Relaxed crystal structures

SrAgAuGe (I4/mmm), relaxed in r2SCAN:
{"group": "I4/mmm", "cell": {"a": 4.307, "c": 20.287}, "sites": [["Sr", "4e", 0, 0, 0.1398], ["Ag", "4c", 0, 0.5, 0], ["Au", "4e", 0, 0, 0.2944], ["Ge", "4e", 0, 0, 0.4252]]}

SrAgAuGe (Amm2), relaxed in r2SCAN:
{"group": "Amm2", "cell": {"a": 4.526, "b": 4.501, "c": 18.445}, "sites": [["Ag", "2a", 0, 0, 0], ["Ag", "2b", 0.5, 0, 0.5007], ["Ge", "2a", 0, 0, 0.5712], ["Au", "2a", 0, 0, 0.711], ["Ge", "2a", 0, 0, 0.2748], ["Au", "2a", 0, 0, 0.4088], ["Sr", "2b", 0.5, 0, 0.1419], ["Sr", "2b", 0.5, 0, 0.8468]]}

SrAgAuGe (Pmm2), relaxed in r2SCAN:
{"group": "Pmm2", "cell": {"a": 4.42, "b": 4.43, "c": 94.959}, "sites": [["Ge", "1b", 0, 0.5, 0.0156], ["Ge", "1a", 0, 0, 0.0559], ["Ge", "1b", 0, 0.5, 0.0966], ["Ge", "1a", 0, 0, 0.1371], ["Ge", "1b", 0, 0.5, 0.1776], ["Ge", "1a", 0, 0, 0.2182], ["Ge", "1b", 0, 0.5, 0.2587], ["Ge", "1a", 0, 0, 0.2993], ["Ge", "1b", 0, 0.5, 0.3398], ["Ge", "1a", 0, 0, 0.3804], ["Ge", "1b", 0, 0.5, 0.4209], ["Ge", "1a", 0, 0, 0.4615], ["Ge", "1b", 0, 0.5, 0.502], ["Ge", "1a", 0, 0, 0.5426], ["Ge", "1b", 0, 0.5, 0.5831], ["Ge", "1a", 0, 0, 0.6237], ["Ge", "1b", 0, 0.5, 0.6643], ["Ge", "1a", 0, 0, 0.7047], ["Ge", "1b", 0, 0.5, 0.7454], ["Ge", "1a", 0, 0, 0.7853], ["Au", "1b", 0, 0.5, 0.0426], ["Au", "1a", 0, 0, 0.0829], ["Au", "1b", 0, 0.5, 0.1236], ["Au", "1a", 0, 0, 0.1641], ["Au", "1b", 0, 0.5, 0.2046], ["Au", "1a", 0, 0, 0.2452], ["Au", "1b", 0, 0.5, 0.2857], ["Au", "1a", 0, 0, 0.3263], ["Au", "1b", 0, 0.5, 0.3668], ["Au", "1a", 0, 0, 0.4074], ["Au", "1b", 0, 0.5, 0.4479], ["Au", "1a", 0, 0, 0.4885], ["Au", "1b", 0, 0.5, 0.529], ["Au", "1a", 0, 0, 0.5696], ["Au", "1b", 0, 0.5, 0.6101], ["Au", "1a", 0, 0, 0.6507], ["Au", "1b", 0, 0.5, 0.6913], ["Au", "1a", 0, 0, 0.7317], ["Au", "1b", 0, 0.5, 0.7723], ["Au", "1a", 0, 0, 0.8118], ["Sr", "1c", 0.5, 0, 0.029], ["Sr", "1d", 0.5, 0.5, 0.0696], ["Sr", "1c", 0.5, 0, 0.1101], ["Sr", "1d", 0.5, 0.5, 0.1506], ["Sr", "1c", 0.5, 0, 0.1912], ["Sr", "1d", 0.5, 0.5, 0.2317], ["Sr", "1c", 0.5, 0, 0.2723], ["Sr", "1d", 0.5, 0.5, 0.3128], ["Sr", "1c", 0.5, 0, 0.3533], ["Sr", "1d", 0.5, 0.5, 0.3939], ["Sr", "1c", 0.5, 0, 0.4344], ["Sr", "1d", 0.5, 0.5, 0.475], ["Sr", "1c", 0.5, 0, 0.5155], ["Sr", "1d", 0.5, 0.5, 0.5561], ["Sr", "1c", 0.5, 0, 0.5966], ["Sr", "1d", 0.5, 0.5, 0.6372], ["Sr", "1c", 0.5, 0, 0.6777], ["Sr", "1d", 0.5, 0.5, 0.7183], ["Sr", "1c", 0.5, 0, 0.7586], ["Sr", "1d", 0.5, 0.5, 0.7996], ["Ag", "1b", 0, 0.5, 0.8301], ["Ag", "1c", 0.5, 0, 0.8301], ["Ag", "1a", 0, 0, 0.8489], ["Ag", "1d", 0.5, 0.5, 0.8491], ["Ag", "1b", 0, 0.5, 0.8679], ["Ag", "1c", 0.5, 0, 0.8679], ["Ag", "1a", 0, 0, 0.8868], ["Ag", "1d", 0.5, 0.5, 0.8867], ["Ag", "1b", 0, 0.5, 0.9057], ["Ag", "1c", 0.5, 0, 0.9056], ["Ag", "1a", 0, 0, 0.9246], ["Ag", "1d", 0.5, 0.5, 0.9246], ["Ag", "1b", 0, 0.5, 0.9435], ["Ag", "1c", 0.5, 0, 0.9434], ["Ag", "1a", 0, 0, 0.9623], ["Ag", "1d", 0.5, 0.5, 0.9623], ["Ag", "1b", 0, 0.5, 0.9812], ["Ag", "1c", 0.5, 0, 0.9811], ["Ag", "1a", 0, 0, 0.0005], ["Ag", "1d", 0.5, 0.5, 0.0006]]}

SrAgAuGe (Cmcm), relaxed in r2SCAN:
{"group": "Cmcm", "cell": {"a": 4.358, "b": 19.11, "c": 4.479}, "sites": [["Sr", "4c", 0, 0.1043, 0.25], ["Ge", "4c", 0, 0.3257, 0.25], ["Au", "4c", 0, 0.4582, 0.25], ["Ag", "4c", 0, 0.7487, 0.25]]}

SrAuGe (I41md), relaxed in r2SCAN:
{"group": "I4_1md", "cell": {"a": 4.434, "c": 15.33}, "sites": [["Sr", "4a", 0, 0, 0], ["Au", "4a", 0, 0, 0.5841], ["Ge", "4a", 0, 0, 0.4173]]}

SrAgAuGe (Pmm2), relaxed in r2SCAN:
{"group": "Pmm2", "cell": {"a": 4.425, "b": 4.431, "c": 18.952}, "sites": [["Ge", "1b", 0, 0.5, 0.0762], ["Ge", "1a", 0, 0, 0.2772], ["Ge", "1c", 0.5, 0, 0.4796], ["Ge", "1d", 0.5, 0.5, 0.6798], ["Au", "1b", 0, 0.5, 0.2113], ["Au", "1a", 0, 0, 0.4123], ["Au", "1c", 0.5, 0, 0.6141], ["Au", "1d", 0.5, 0.5, 0.8124], ["Sr", "1c", 0.5, 0, 0.1425], ["Sr", "1d", 0.5, 0.5, 0.3449], ["Sr", "1b", 0, 0.5, 0.5466], ["Sr", "1a", 0, 0, 0.7522], ["Ag", "1b", 0, 0.5, 0.9037], ["Ag", "1c", 0.5, 0, 0.9037], ["Ag", "1a", 0, 0, 0.0009], ["Ag", "1d", 0.5, 0.5, 0]]}

SrAgAuGe (Imm2), relaxed in r2SCAN:
{"group": "Imm2", "cell": {"a": 7.596, "b": 4.589, "c": 101.108}, "sites": [["Ge", "4c", 0.7566, 0, 0.5161], ["Ge", "4c", 0.1851, 0, 0.0555], ["Ge", "4c", 0.8175, 0, 0.5951], ["Ge", "4c", 0.1834, 0, 0.1349], ["Ge", "4c", 0.816, 0, 0.6746], ["Ge", "4c", 0.1839, 0, 0.2144], ["Ge", "4c", 0.8164, 0, 0.7541], ["Ge", "4c", 0.1845, 0, 0.2938], ["Ge", "4c", 0.8175, 0, 0.8336], ["Ge", "4c", 0.1801, 0, 0.3726], ["Au", "4c", 0.7194, 0, 0.5425], ["Au", "4c", 0.2816, 0, 0.082], ["Au", "4c", 0.719, 0, 0.6217], ["Au", "4c", 0.2809, 0, 0.1615], ["Au", "4c", 0.7189, 0, 0.7012], ["Au", "4c", 0.2809, 0, 0.2409], ["Au", "4c", 0.719, 0, 0.7807], ["Au", "4c", 0.2831, 0, 0.3204], ["Au", "4c", 0.7192, 0, 0.8602], ["Au", "4c", 0.2667, 0, 0.3981], ["Sr", "2a", 0, 0, 0.0264], ["Sr", "2b", 0, 0.5, 0.5295], ["Sr", "2b", 0, 0.5, 0.0719], ["Sr", "2a", 0, 0, 0.5655], ["Sr", "2a", 0, 0, 0.1056], ["Sr", "2b", 0, 0.5, 0.6116], ["Sr", "2b", 0, 0.5, 0.1513], ["Sr", "2a", 0, 0, 0.6453], ["Sr", "2a", 0, 0, 0.1851], ["Sr", "2b", 0, 0.5, 0.691], ["Sr", "2b", 0, 0.5, 0.2308], ["Sr", "2a", 0, 0, 0.7248], ["Sr", "2a", 0, 0, 0.2646], ["Sr", "2b", 0, 0.5, 0.7705], ["Sr", "2b", 0, 0.5, 0.3102], ["Sr", "2a", 0, 0, 0.8042], ["Sr", "2a", 0, 0, 0.3437], ["Sr", "2b", 0, 0.5, 0.8503], ["Sr", "2b", 0, 0.5, 0.3902], ["Sr", "2a", 0, 0, 0.8854], ["Ag", "4c", 0.2404, 0, 0.9168], ["Ag", "2a", 0, 0, 0.4178], ["Ag", "2b", 0, 0.5, 0.9188], ["Ag", "4c", 0.246, 0, 0.4384], ["Ag", "2b", 0, 0.5, 0.4374], ["Ag", "2a", 0, 0, 0.9383], ["Ag", "4c", 0.2519, 0, 0.9584], ["Ag", "2a", 0, 0, 0.4587], ["Ag", "2b", 0, 0.5, 0.9583], ["Ag", "4c", 0.2535, 0, 0.4787], ["Ag", "2b", 0, 0.5, 0.4789], ["Ag", "2a", 0, 0, 0.9791], ["Ag", "4c", 0.2557, 0, 0.0004], ["Ag", "2a", 0, 0, 0.4984], ["Ag", "2b", 0, 0.5, -0.001]]}

SrAgAuGe (Cmcm), relaxed in r2SCAN:
{"group": "Cmcm", "cell": {"a": 4.478, "b": 20.145, "c": 4.161}, "sites": [["Sr", "4c", 0, 0.1015, 0.25], ["Au", "4c", 0, 0.3397, 0.25], ["Ge", "4c", 0, 0.4659, 0.25], ["Ag", "4c", 0, 0.7534, 0.25]]}

SrAgAuGe (Pmmn), relaxed in r2SCAN:
{"group": "Pmmn", "origin": 2, "cell": {"a": 4.439, "b": 8.63, "c": 38.834}, "sites": [["Sr", "2a", 0.25, 0.25, 0.0986], ["Sr", "2a", 0.25, 0.25, 0.2991], ["Sr", "2b", 0.25, 0.75, 0.0987], ["Sr", "2b", 0.25, 0.75, 0.2992], ["Sr", "4e", 0.25, 0, 0.4008], ["Sr", "4e", 0.25, 0.5002, 0.1999], ["Ag", "2a", 0.25, 0.25, 0.4762], ["Ag", "2a", 0.25, 0.25, 0.9759], ["Ag", "2b", 0.25, 0.75, 0.4762], ["Ag", "2b", 0.25, 0.75, 0.9767], ["Ag", "4e", 0.25, 0.001, 0.0238], ["Ag", "4e", 0.25, 0.5003, 0.5238], ["Au", "2a", 0.25, 0.25, 0.5697], ["Au", "2a", 0.25, 0.25, 0.8323], ["Au", "2b", 0.25, 0.75, 0.5698], ["Au", "2b", 0.25, 0.75, 0.7684], ["Au", "4e", 0.25, 0.0006, 0.6683], ["Au", "4e", 0.25, 0.5014, 0.9307], ["Ge", "2a", 0.25, 0.25, 0.6348], ["Ge", "2a", 0.25, 0.25, 0.7664], ["Ge", "2b", 0.25, 0.75, 0.6351], ["Ge", "2b", 0.25, 0.75, 0.8346], ["Ge", "4e", 0.25, 0.0025, 0.7338], ["Ge", "4e", 0.25, 0.502, 0.8658]]}
